Relaxed structures: Cmcm InPO4(011) on C2/c Y2MoO6(100)

2 cells of InPO4(011) on 2 of Y2MoO6(100), with [01-1] along [001]; the film is strained by +3.0% and +2.1% in the plane and −1.8% along its normal. The learned potential PET-MAD placed the film on the substrate, for up to three pairs of terminations. DFT then relaxed up to 6 Å on each side of the interface, with the rest of the substrate held and the rest of the film rigid, and the same atoms of each slab alone.

The interface (28 In, 24 Mo, 256 O, 28 P and 48 Y atoms), relaxed in r2SCAN+rVV10:
384
Lattice="10.6698 0 0 0 10.9804 0 0 0 56" pbc="T T F"
O 3.603 5.005 7.434
O 8.938 5.005 7.434
O 0.936 5.978 7.436
O 6.271 5.978 7.436
O 0.017 2.882 7.533
O 5.352 2.882 7.533
O 2.686 8.1 7.533
O 8.021 8.1 7.533
Mo 4.388 4.005 8.547
Mo 9.723 4.005 8.547
Mo 1.724 6.979 8.547
Mo 7.059 6.979 8.547
Y 1.41 1.5 8.724
Y 6.745 1.5 8.724
Y 4.078 9.481 8.725
Y 9.413 9.481 8.725
O 3.019 3.053 9.342
O 8.354 3.053 9.342
O 0.352 7.928 9.342
O 5.687 7.928 9.342
O 0.258 10.813 9.545
O 5.593 10.813 9.545
O 2.925 0.168 9.551
O 8.26 0.168 9.551
O 5.158 5.09 9.813
O 10.492 5.09 9.813
O 2.49 5.893 9.815
O 7.825 5.893 9.815
O 0.397 2.539 10.171
O 5.732 2.539 10.171
O 3.063 8.442 10.17
O 8.398 8.442 10.17
Y 4.227 1.208 11.123
Y 9.562 1.208 11.123
Y 1.598 4.097 11.08
Y 6.933 4.097 11.08
Y 4.266 6.885 11.078
Y 9.601 6.885 11.078
Y 1.561 9.774 11.12
Y 6.896 9.774 11.12
O 2.837 2.594 12.224
O 8.172 2.594 12.224
O 0.168 8.388 12.224
O 5.503 8.388 12.224
O 3.375 5.149 12.35
O 8.71 5.149 12.35
O 0.707 5.832 12.35
O 6.042 5.832 12.35
O 0.273 0.193 12.504
O 5.608 0.193 12.504
O 2.94 10.788 12.505
O 8.275 10.788 12.505
O 0.076 3.07 12.748
O 5.411 3.07 12.748
O 2.744 7.911 12.748
O 8.079 7.911 12.748
Mo 4.012 3.936 13.501
Mo 9.347 3.936 13.501
Mo 1.344 7.044 13.501
Mo 6.679 7.044 13.501
Y 1.73 1.275 13.725
Y 7.064 1.275 13.725
Y 4.397 9.706 13.725
Y 9.732 9.706 13.725
O 2.785 3.242 14.662
O 8.119 3.242 14.662
O 0.117 7.738 14.662
O 5.452 7.738 14.662
O 4.827 4.932 14.76
O 10.162 4.932 14.76
O 2.159 6.049 14.76
O 7.494 6.049 14.76
O 3.52 0.559 15.209
O 8.855 0.559 15.209
O 0.852 10.422 15.209
O 6.187 10.422 15.209
O 0.227 2.248 15.308
O 5.562 2.248 15.308
O 2.895 8.732 15.308
O 8.23 8.732 15.308
Y 1.282 4.216 16.244
Y 6.617 4.216 16.244
Y 3.95 6.765 16.244
Y 9.284 6.765 16.244
Mo 4.335 1.554 16.468
Mo 9.67 1.554 16.468
Mo 1.667 9.427 16.468
Mo 7.002 9.427 16.468
O 2.936 2.421 17.221
O 8.27 2.421 17.221
O 0.268 8.56 17.221
O 5.603 8.56 17.221
O 2.734 5.289 17.438
O 8.069 5.289 17.438
O 0.066 5.691 17.438
O 5.401 5.691 17.438
O 4.976 0.342 17.619
O 10.311 0.342 17.619
O 2.309 10.639 17.619
O 7.644 10.639 17.619
O 0.18 2.897 17.727
O 5.515 2.897 17.727
O 2.848 8.083 17.727
O 8.182 8.083 17.727
Y 1.448 1.484 18.857
Y 6.783 1.484 18.857
Y 4.116 4.308 18.857
Y 9.451 4.308 18.857
Y 1.448 6.672 18.857
Y 6.783 6.672 18.857
Y 4.116 9.496 18.857
Y 9.451 9.496 18.857
O 2.717 2.897 19.987
O 8.052 2.897 19.987
O 0.049 8.083 19.987
O 5.384 8.083 19.987
O 3.255 0.342 20.094
O 8.59 0.342 20.094
O 0.588 10.639 20.094
O 5.923 10.639 20.094
O 0.163 5.289 20.276
O 5.498 5.289 20.276
O 2.831 5.691 20.276
O 8.166 5.691 20.276
O 5.296 2.421 20.492
O 10.631 2.421 20.492
O 2.629 8.56 20.492
O 7.964 8.56 20.492
Mo 3.897 1.554 21.245
Mo 9.232 1.554 21.245
Mo 1.23 9.427 21.245
Mo 6.564 9.427 21.245
Y 1.615 4.216 21.469
Y 6.95 4.216 21.469
Y 4.282 6.765 21.469
Y 9.617 6.765 21.469
O 2.67 2.248 22.406
O 8.005 2.248 22.406
O 0.002 8.732 22.406
O 5.337 8.732 22.406
O 4.712 0.559 22.504
O 10.047 0.559 22.504
O 2.045 10.422 22.504
O 7.38 10.422 22.504
O 3.405 4.932 22.953
O 8.74 4.932 22.953
O 0.738 6.049 22.953
O 6.072 6.049 22.953
O 0.113 3.242 23.051
O 5.447 3.242 23.051
O 2.78 7.738 23.051
O 8.115 7.738 23.051
Y 1.167 1.275 23.988
Y 6.502 1.275 23.988
Y 3.835 9.706 23.988
Y 9.17 9.706 23.988
Mo 4.22 3.936 24.212
Mo 9.555 3.936 24.212
Mo 1.553 7.044 24.212
Mo 6.888 7.044 24.212
O 5.494 7.9 24.947
O 2.857 3.062 24.992
O 8.161 3.067 24.969
O 0.148 7.889 24.953
O 7.966 0.192 25.124
O 2.637 0.217 25.189
O 5.285 10.788 25.223
O 10.648 10.754 25.181
O 4.878 5.142 25.367
O 10.189 5.135 25.372
O 2.205 5.825 25.352
O 7.548 5.843 25.374
O 2.72 8.385 25.448
O 0.099 2.61 25.495
O 5.435 2.601 25.495
O 8.065 8.386 25.461
Y 9.412 1.089 26.532
Y 6.679 4.089 26.513
Y 4.027 1.149 26.611
Y 1.397 4.087 26.648
Y 9.36 6.992 26.613
Y 6.678 9.766 26.598
Y 3.905 6.938 26.682
Y 1.332 9.773 26.689
O 8.165 2.68 27.703
O 5.241 8.355 27.672
O 10.474 8.459 27.685
O 2.687 2.649 27.804
O 3.27 5.032 27.876
O 5.886 5.841 27.933
O 0.586 5.904 27.883
O 8.025 10.871 27.873
O 8.58 5.257 27.968
O 2.71 10.892 28.006
O 0.041 0.244 28.075
O 2.45 8.043 28.149
O 5.398 0.16 28.191
O 5.514 3.147 28.211
O 7.777 8.013 28.233
O 0.097 3.149 28.324
Mo 9.161 3.816 28.822
Mo 3.977 3.721 28.951
Y 4.039 9.563 28.991
Mo 6.487 7.067 29.072
Mo 0.963 7.21 29.102
Y 6.911 1.379 29.229
Y 9.294 9.662 29.215
Y 1.491 1.369 29.252
O 3.724 2.145 30.011
O 9.978 7.304 30.004
O 0.879 9.226 29.96
O 8.182 3.367 30.151
O 5.143 7.749 30.153
O 7.378 6.173 30.284
O 1.933 6.565 30.336
O 8.454 0.428 30.391
O 4.362 4.658 30.396
O 10.292 4.67 30.694
O 10.532 2.231 30.827
O 1.912 3.603 30.939
O 7.756 8.871 30.895
O 3.077 9.237 31.053
O 1.539 0.221 31.208
O 6.193 2.669 31.264
P 1.58 9.694 31.256
P 0.467 3.543 31.393
In 9.139 6.256 31.618
In 3.969 3.109 31.94
In 9.286 1.035 32.062
In 4.344 7.949 32.071
P 7.419 8.914 32.367
O 0.898 9.026 32.446
P 6.773 3.241 32.578
O 7.579 4.594 32.657
O 5.93 9.037 32.712
O 0.277 3.512 32.903
O 7.902 7.513 32.952
O 8.077 10.131 33.085
O 7.753 2.129 33.152
O 2.944 1.812 33.338
O 10.421 6.168 33.304
O 5.523 3.454 33.43
O 3.013 4.664 33.357
O 5.039 6.229 33.369
O 2.834 7.204 33.367
O 10.611 0.635 33.533
O 5.151 0.66 33.494
O 3.096 10.217 33.512
P 3.599 5.958 33.939
P 3.705 0.559 33.967
In 7.008 5.99 34.334
In 1.67 3.275 34.437
In 1.686 8.87 34.383
In 7.02 0.512 34.46
P 10.282 6.102 34.82
P 10.343 0.594 35.032
O 8.841 6.065 35.312
O 0.334 4.831 35.419
O 3.498 5.981 35.436
O 0.3 7.414 35.401
O 8.894 0.614 35.454
O 3.489 0.68 35.472
O 0.386 1.874 35.612
O 0.363 10.267 35.558
O 6.169 7.512 35.83
O 6.182 2.013 35.881
O 6.165 4.635 35.865
O 6.129 10.089 35.854
O 3.008 3.333 36.014
O 8.306 3.35 35.995
O 3.006 8.78 36.012
O 8.303 8.843 35.998
P 6.851 3.32 36.428
P 6.851 8.81 36.428
In 4.826 0.573 36.976
In 10.163 3.321 36.977
In 4.826 6.063 36.976
In 10.163 8.811 36.977
P 2.806 3.317 37.52
P 2.806 8.808 37.52
O 6.601 3.322 37.926
O 6.601 8.812 37.926
O 1.355 3.32 37.956
O 1.355 8.811 37.956
O 3.506 2.026 38.093
O 3.474 4.624 38.087
O 3.506 7.517 38.093
O 3.474 10.114 38.087
O 9.239 1.868 38.392
O 9.26 4.761 38.398
O 9.239 7.358 38.392
O 9.26 10.251 38.398
O 0.721 0.56 38.532
O 0.721 6.05 38.532
O 6.14 0.564 38.555
O 6.14 6.054 38.555
P 9.936 0.575 38.962
P 9.936 6.065 38.962
In 2.579 0.576 39.51
In 7.911 3.318 39.509
In 2.579 6.066 39.51
In 7.911 8.808 39.509
P 5.892 0.572 40.054
P 5.892 6.063 40.054
O 4.44 0.575 40.49
O 9.686 0.577 40.46
O 4.44 6.066 40.49
O 9.686 6.067 40.46
O 6.559 1.879 40.621
O 6.592 4.771 40.627
O 6.559 7.369 40.621
O 6.592 10.262 40.627
O 1.676 2.016 40.931
O 1.655 4.613 40.925
O 1.676 7.506 40.931
O 1.655 10.103 40.925
O 3.807 3.305 41.066
O 9.225 3.309 41.088
O 3.807 8.795 41.066
O 9.225 8.799 41.088
P 2.352 3.32 41.495
P 2.352 8.81 41.495
In 0.327 0.573 42.043
In 5.664 3.321 42.044
In 0.327 6.063 42.043
In 5.664 8.811 42.044
P 8.977 3.317 42.587
P 8.977 8.808 42.587
O 2.102 3.322 42.993
O 7.523 3.316 43.019
O 2.102 8.812 42.993
O 7.523 8.806 43.019
O 9.662 2.021 43.188
O 9.655 4.618 43.183
O 9.662 7.511 43.188
O 9.655 10.108 43.183
O 4.797 1.856 43.416
O 4.794 4.783 43.41
O 4.797 7.346 43.416
O 4.794 10.274 43.41
O 1.676 0.574 43.58
O 1.676 6.065 43.58
O 6.946 0.572 43.672
O 6.946 6.062 43.672
P 5.474 0.573 44.029
P 5.474 6.063 44.029
In 3.508 3.319 44.493
In 3.508 8.809 44.493
In 8.76 0.575 44.713
In 8.76 6.065 44.713
P 1.443 0.574 45.074
P 1.443 6.064 45.074
O 5.167 0.571 45.506
O 5.167 6.061 45.506
O 0.013 0.569 45.572
O 2.152 1.858 45.635
O 2.158 4.782 45.636
O 0.013 6.059 45.572
O 2.152 7.348 45.635
O 2.158 10.273 45.636
O 4.711 3.32 46.097
O 4.711 8.81 46.097
O 7.964 1.998 46.258
O 7.966 4.637 46.258
O 7.964 7.489 46.258
O 7.966 10.127 46.258
O 10.092 3.313 46.566
O 10.092 8.803 46.566
In 1.383 3.32 46.973
P 8.563 3.317 46.973
In 1.383 8.81 46.973
P 8.563 8.807 46.973
In 6.366 0.566 47.193
In 6.366 6.056 47.193
P 4.608 3.315 47.633
P 4.608 8.805 47.633
O 3.087 3.306 48.082
O 3.087 8.796 48.082
O 5.284 2.051 48.171
O 5.273 4.583 48.176
O 5.284 7.541 48.171
O 5.273 10.073 48.176
O 8.277 3.317 48.414
O 8.277 8.807 48.414

The strained slab of Cmcm InPO4(011) alone (28 In, 112 O and 28 P atoms), relaxed in r2SCAN+rVV10:
168
Lattice="10.6698 0 0 0 10.9804 0 0 0 32" pbc="T T F"
O 0.474 2.855 6.901
O 0.644 8.32 6.865
O 2.699 3.845 7.535
O 0.629 5.299 7.585
O 2.796 9.397 7.601
O 0.676 10.776 7.556
P 1.172 3.895 7.788
P 1.256 9.386 7.777
O 8.602 8.156 8.009
O 6.146 3.438 8.109
O 8.484 2.452 8.206
In 10.363 7.053 8.242
In 10.343 1.495 8.25
O 6.155 8.619 8.362
In 4.28 3.666 8.805
In 4.32 9.202 8.936
P 7.409 3.171 9.03
P 7.573 8.66 9.04
O 0.846 3.301 9.242
O 0.857 8.781 9.215
O 7.867 10.106 9.491
O 7.906 4.512 9.586
O 5.121 0.099 10.012
O 3.402 2.025 9.992
O 3.017 4.953 10.031
O 3.369 7.537 10.037
O 10.635 0.619 10.093
O 5.266 5.834 10.069
O 10.58 6.137 10.107
O 2.808 10.485 10.085
O 6.902 2.274 10.153
O 7.609 7.735 10.241
P 3.77 0.621 10.58
P 3.867 6.156 10.594
In 7.158 0.417 11.008
In 7.229 5.893 11.049
In 1.787 3.42 11.094
In 1.739 8.884 11.107
P 10.418 0.631 11.588
P 10.427 6.111 11.61
O 8.976 0.659 12.032
O 3.659 0.695 12.077
O 9.02 6.084 12.149
O 3.64 6.154 12.085
O 0.47 1.926 12.154
O 0.486 4.816 12.155
O 0.477 7.413 12.171
O 0.428 10.31 12.171
O 6.239 4.586 12.509
O 6.237 10.078 12.5
O 6.279 1.985 12.616
O 6.272 7.494 12.575
O 3.118 3.343 12.681
O 8.421 3.37 12.674
O 3.109 8.84 12.681
O 8.424 8.881 12.7
P 6.965 3.315 13.105
P 6.965 8.805 13.105
In 4.94 0.567 13.653
In 10.278 3.316 13.654
In 4.94 6.058 13.653
In 10.278 8.806 13.654
P 2.921 3.312 14.197
P 2.921 8.802 14.197
O 1.469 3.315 14.633
O 6.715 3.317 14.603
O 1.469 8.805 14.633
O 6.715 8.807 14.603
O 3.621 2.021 14.771
O 3.588 4.619 14.764
O 3.621 7.511 14.771
O 3.588 10.109 14.764
O 9.354 1.862 15.069
O 9.375 4.756 15.075
O 9.354 7.353 15.069
O 9.375 10.246 15.075
O 0.836 0.554 15.209
O 6.254 0.558 15.232
O 0.836 6.044 15.209
O 6.254 6.049 15.232
P 10.051 0.57 15.639
P 10.051 6.06 15.639
In 2.693 0.571 16.188
In 8.026 3.312 16.187
In 2.693 6.061 16.188
In 8.026 8.803 16.187
P 6.006 0.567 16.731
P 6.006 6.057 16.731
O 9.801 0.572 17.137
O 9.801 6.062 17.137
O 4.554 0.57 17.167
O 4.554 6.06 17.167
O 6.674 1.874 17.298
O 6.706 4.766 17.304
O 6.674 7.364 17.298
O 6.706 10.256 17.304
O 1.79 2.01 17.609
O 1.769 4.607 17.602
O 1.79 7.501 17.609
O 1.769 10.098 17.602
O 3.921 3.299 17.743
O 3.921 8.789 17.743
O 9.339 3.304 17.766
O 9.339 8.794 17.766
P 2.466 3.315 18.172
P 2.466 8.805 18.172
In 0.442 0.567 18.72
In 5.779 3.316 18.721
In 0.442 6.058 18.72
In 5.779 8.806 18.721
P 9.091 3.312 19.264
P 9.091 8.802 19.264
O 2.216 3.317 19.671
O 7.638 3.311 19.696
O 2.216 8.807 19.671
O 7.638 8.801 19.696
O 9.776 2.016 19.865
O 9.77 4.613 19.86
O 9.776 7.506 19.865
O 9.77 10.103 19.86
O 4.912 1.85 20.093
O 4.908 4.778 20.087
O 4.912 7.34 20.093
O 4.908 10.268 20.087
O 1.79 0.569 20.258
O 7.061 0.566 20.35
O 1.79 6.059 20.258
O 7.061 6.056 20.35
P 5.588 0.568 20.706
P 5.588 6.058 20.706
In 3.623 3.313 21.17
In 3.623 8.803 21.17
In 8.874 0.57 21.39
In 8.874 6.06 21.39
P 1.557 0.568 21.751
P 1.557 6.058 21.751
O 0.128 0.564 22.249
O 5.282 0.565 22.183
O 0.128 6.054 22.249
O 5.282 6.055 22.183
O 2.267 1.853 22.312
O 2.272 4.777 22.313
O 2.267 7.343 22.312
O 2.272 10.267 22.313
O 4.825 3.314 22.775
O 4.825 8.805 22.775
O 8.078 1.993 22.935
O 8.08 4.631 22.935
O 8.078 7.483 22.935
O 8.08 10.122 22.935
O 10.207 3.308 23.244
O 10.207 8.798 23.244
In 1.498 3.314 23.65
P 8.678 3.312 23.651
In 1.498 8.804 23.65
P 8.678 8.802 23.651
In 6.481 0.561 23.87
In 6.481 6.051 23.87
P 4.723 3.31 24.31
P 4.723 8.8 24.31
O 5.398 2.045 24.848
O 3.202 3.3 24.759
O 5.398 7.535 24.848
O 3.202 8.791 24.759
O 5.388 4.577 24.853
O 5.388 10.068 24.853
O 8.391 3.311 25.091
O 8.391 8.801 25.091
